Relaxed structures: P42/nmc ZrO2(100) on Ama2 Sr2SnS4(100)

4 cells of ZrO2(100) on 2 of Sr2SnS4(100), with [010] along [001]; the film is strained by +1.1% and −0.7% in the plane and −0.2% along its normal. The learned potential PET-MAD placed the film on the substrate, for up to three pairs of terminations. DFT then relaxed up to 6 Å on each side of the interface, with the rest of the substrate held and the rest of the film rigid, and the same atoms of each slab alone.

The interface (88 O, 32 S, 8 Sn, 16 Sr and 44 Zr atoms), relaxed in r2SCAN+rVV10:
188
Lattice="4.1895 5.9473 0 -8.4424 5.9473 0 0 0 53.76" pbc="T T F"
Sr -4.183 11.736 7.26
S 1.395 6.453 7.436
S -5.47 6.173 7.55
S -2.026 7.355 9.093
Sn -4.41 7.521 9.233
S -2.569 4.146 9.326
S 0.215 1.629 9.377
Sn -2.212 1.814 9.354
S -4.806 9.914 9.363
Sr 0.517 4.479 9.505
Sr -5.493 4.103 9.76
S -5.092 6.593 11.367
S 1.192 6.664 11.36
Sr 0.012 0.019 11.832
Sr -2.135 6.019 11.796
S -0.506 3.337 12.392
S -2.632 9.284 12.392
Sr -2.451 2.074 14.342
Sn -5.993 4.462 14.342
Sn 0.323 4.461 14.342
S -3.642 4.895 14.342
S 2.674 4.895 14.342
S -7.079 6.631 14.342
S -0.763 6.631 14.342
Sr -4.577 8.021 14.342
S -0.506 3.337 16.293
S -2.632 9.284 16.293
Sr -2.129 5.944 16.841
Sr 4.187 5.943 16.841
S -5.13 6.594 17.39
S 1.186 6.594 17.39
S 0.185 1.514 19.34
Sn -2.224 1.807 19.34
S -2.607 4.166 19.34
Sr -5.664 4.338 19.34
Sr 0.652 4.338 19.34
S -1.941 7.461 19.34
Sn -4.35 7.754 19.34
S -4.733 10.113 19.34
S -5.151 6.577 21.275
S 1.193 6.569 21.274
Sr -8.342 6.001 21.917
Sr -2.093 5.959 21.859
S -0.382 3.321 22.271
S -2.652 9.309 22.291
Sr -4.832 8.101 23.923
Sr -2.491 2.003 23.961
S -3.747 4.748 24.163
Sn 0.359 4.416 24.291
Sn -6.101 4.371 24.362
S 2.662 4.938 24.426
S -0.741 6.552 24.415
S -7.091 6.502 24.666
S -0.734 3.106 25.994
S -2.778 8.764 25.996
Sr -2.394 5.62 26.651
O -4.321 4.521 28.203
O -0.651 5.602 28.347
O -2.743 2.448 28.446
O -5.004 8.425 28.448
O -0.702 1.028 28.55
O 1.295 4.081 28.571
O -6.866 5.338 28.597
O -2.928 7.034 28.552
Zr -3.132 9.234 28.597
Zr -0.703 3.225 28.665
Zr -5.044 6.337 28.808
Zr 1.316 6.326 28.754
Zr -3.872 3.451 29.944
Zr 2.334 3.324 30.139
Zr -1.748 6.32 30.117
O -1.809 8.776 30.072
O -1.858 4.185 30.173
Zr -8.13 6.23 30.159
O 0.211 2.586 30.333
O 2.3 5.606 30.346
O 0.199 7.144 30.293
O -4.123 10.024 30.288
O -4.003 5.628 30.409
O -6.164 7.121 30.386
O -4.57 3.748 32.043
O -2.345 6.894 32.01
O -0.36 0.799 32.084
O 1.728 3.773 32.087
O -6.7 5.263 32.124
O -0.362 5.28 32.125
Zr -2.683 9.152 32.101
O -2.42 2.318 32.166
Zr -0.596 3.24 32.163
Zr -4.888 6.198 32.18
Zr 1.487 6.245 32.171
O -4.532 8.223 32.196
O 0.275 2.62 33.872
Zr -3.719 3.203 33.872
O -1.843 4.108 33.873
O -3.946 5.594 33.872
O 2.37 5.594 33.872
Zr -7.94 6.177 33.872
Zr -1.624 6.177 33.872
O -6.064 7.081 33.873
O 0.252 7.081 33.873
O -1.852 8.568 33.872
Zr -5.845 9.15 33.872
O -3.969 10.055 33.873
O -0.342 0.82 35.666
O -2.448 2.304 35.667
Zr -0.57 3.206 35.666
O -4.563 3.794 35.666
O 1.753 3.794 35.666
O -6.669 5.277 35.667
O -0.353 5.277 35.667
Zr -4.792 6.18 35.666
Zr 1.524 6.18 35.666
O -2.468 6.767 35.666
O -4.574 8.251 35.667
Zr -2.697 9.153 35.666
O 0.275 2.62 37.459
Zr -3.719 3.203 37.459
O -1.843 4.108 37.46
O -3.946 5.594 37.459
O 2.37 5.594 37.459
Zr -7.94 6.177 37.459
Zr -1.624 6.177 37.459
O -6.064 7.081 37.46
O 0.252 7.081 37.46
O -1.852 8.568 37.459
Zr -5.845 9.15 37.459
O -3.969 10.055 37.46
O -0.342 0.82 39.254
O -2.448 2.304 39.254
Zr -0.57 3.206 39.254
O -4.563 3.794 39.254
O 1.753 3.794 39.254
O -6.669 5.277 39.254
O -0.353 5.277 39.254
Zr -4.792 6.18 39.254
Zr 1.524 6.18 39.254
O -2.468 6.767 39.254
O -4.574 8.251 39.254
Zr -2.697 9.153 39.254
O 0.275 2.62 41.047
Zr -3.719 3.203 41.047
O -1.843 4.108 41.048
O -3.946 5.594 41.047
O 2.37 5.594 41.047
Zr -7.94 6.177 41.047
Zr -1.624 6.177 41.047
O -6.064 7.081 41.048
O 0.252 7.081 41.048
O -1.852 8.568 41.047
Zr -5.845 9.15 41.047
O -3.969 10.055 41.048
O -2.426 2.292 42.726
Zr -0.618 3.24 42.732
O -6.647 5.265 42.726
O -0.331 5.265 42.726
Zr -4.84 6.214 42.732
Zr 1.476 6.214 42.732
O -4.552 8.239 42.726
Zr -2.745 9.188 42.732
O -0.324 0.822 42.877
O -4.545 3.796 42.877
O 1.771 3.796 42.877
O -2.45 6.769 42.877
O 0.121 2.729 44.645
O -4.1 5.703 44.645
O 2.216 5.703 44.645
O -2.006 8.676 44.645
O -2.021 4.235 44.668
O -6.242 7.209 44.668
O 0.074 7.209 44.668
O -4.147 10.183 44.668
Zr 0.182 0.459 44.916
Zr -4.039 3.432 44.916
Zr 2.277 3.432 44.916
Zr -1.944 6.406 44.916
Zr -0.921 3.46 46.193
Zr -5.142 6.434 46.193
Zr 1.174 6.434 46.193
Zr -3.047 9.407 46.193
O -0.887 1.214 46.468
O -2.881 2.616 46.516
O -5.108 4.188 46.468
O 1.208 4.188 46.468
O -7.102 5.589 46.516
O -0.786 5.589 46.516
O -3.014 7.161 46.468
O -5.007 8.563 46.516

The strained slab of P42/nmc ZrO2(100) alone (88 O and 44 Zr atoms), relaxed in r2SCAN+rVV10:
132
Lattice="4.1895 5.9473 0 -8.4424 5.9473 0 0 0 32" pbc="T T F"
O -0.894 1.204 7.007
O -2.891 2.61 6.961
O -5.115 4.178 7.007
O 1.201 4.178 7.007
O -7.113 5.584 6.961
O -0.797 5.584 6.961
O -3.021 7.152 7.007
O -5.018 8.557 6.961
Zr -0.921 3.447 7.272
Zr -5.142 6.42 7.272
Zr 1.174 6.42 7.272
Zr -3.047 9.394 7.272
Zr 0.182 0.445 8.555
Zr -4.039 3.419 8.555
Zr 2.277 3.419 8.555
Zr -1.944 6.393 8.555
O 0.13 2.708 8.813
O -2.013 4.216 8.807
O -4.092 5.681 8.813
O 2.224 5.681 8.813
O -6.234 7.189 8.807
O 0.082 7.189 8.807
O -1.997 8.655 8.813
O -4.139 10.163 8.807
O -0.345 0.82 10.585
O -4.566 3.793 10.585
O 1.75 3.793 10.585
O -2.471 6.767 10.585
O -2.443 2.292 10.727
Zr -0.629 3.237 10.72
O -6.665 5.266 10.727
O -0.349 5.266 10.727
Zr -4.85 6.21 10.72
Zr 1.466 6.21 10.72
O -4.57 8.239 10.727
Zr -2.755 9.184 10.72
O 0.265 2.614 12.411
Zr -3.728 3.197 12.411
O -1.852 4.101 12.412
O -3.956 5.588 12.411
O 2.36 5.587 12.411
Zr -7.95 6.17 12.411
Zr -1.634 6.17 12.411
O -6.073 7.075 12.412
O 0.243 7.075 12.412
O -1.861 8.561 12.411
Zr -5.855 9.144 12.411
O -3.979 10.048 12.412
O -0.351 0.814 14.206
O -2.457 2.297 14.206
Zr -0.58 3.2 14.206
O -4.573 3.787 14.206
O 1.743 3.787 14.206
O -6.679 5.271 14.206
O -0.363 5.271 14.206
Zr -4.801 6.173 14.206
Zr 1.515 6.173 14.206
O -2.478 6.761 14.206
O -4.584 8.244 14.206
Zr -2.707 9.147 14.206
O 0.265 2.614 15.999
Zr -3.728 3.197 15.999
O -1.852 4.101 16
O -3.956 5.588 15.999
O 2.36 5.587 15.999
Zr -7.95 6.17 15.999
Zr -1.634 6.17 15.999
O -6.073 7.075 16
O 0.243 7.075 16
O -1.861 8.561 15.999
Zr -5.855 9.144 15.999
O -3.979 10.048 16
O -0.351 0.814 17.794
O -2.457 2.297 17.794
Zr -0.58 3.2 17.793
O -4.573 3.787 17.794
O 1.743 3.787 17.794
O -6.679 5.271 17.794
O -0.363 5.271 17.794
Zr -4.801 6.173 17.793
Zr 1.515 6.173 17.793
O -2.478 6.761 17.794
O -4.584 8.244 17.794
Zr -2.707 9.147 17.793
O 0.265 2.614 19.587
Zr -3.728 3.197 19.587
O -1.852 4.101 19.588
O -3.956 5.588 19.587
O 2.36 5.587 19.587
Zr -7.95 6.17 19.587
Zr -1.634 6.17 19.587
O -6.073 7.075 19.588
O 0.243 7.075 19.588
O -1.861 8.561 19.587
Zr -5.855 9.144 19.587
O -3.979 10.048 19.588
O -2.435 2.285 21.266
Zr -0.628 3.234 21.272
O -6.657 5.259 21.266
O -0.341 5.259 21.266
Zr -4.849 6.207 21.272
Zr 1.467 6.207 21.272
O -4.562 8.232 21.266
Zr -2.754 9.181 21.272
O -0.334 0.816 21.416
O -4.555 3.789 21.416
O 1.761 3.789 21.416
O -2.46 6.763 21.416
O 0.111 2.723 23.184
O -2.03 4.229 23.208
O -4.11 5.696 23.184
O 2.206 5.696 23.184
O -6.252 7.202 23.208
O 0.064 7.202 23.208
O -2.015 8.67 23.184
O -4.157 10.176 23.208
Zr 0.173 0.452 23.455
Zr -4.049 3.426 23.455
Zr 2.267 3.426 23.455
Zr -1.954 6.399 23.455
Zr -0.93 3.454 24.733
Zr -5.152 6.427 24.733
Zr 1.164 6.427 24.733
Zr -3.057 9.401 24.733
O -0.897 1.207 25.008
O -5.118 4.181 25.008
O 1.198 4.181 25.008
O -3.023 7.155 25.008
O -2.89 2.609 25.056
O -7.112 5.583 25.056
O -0.796 5.583 25.056
O -5.017 8.556 25.056
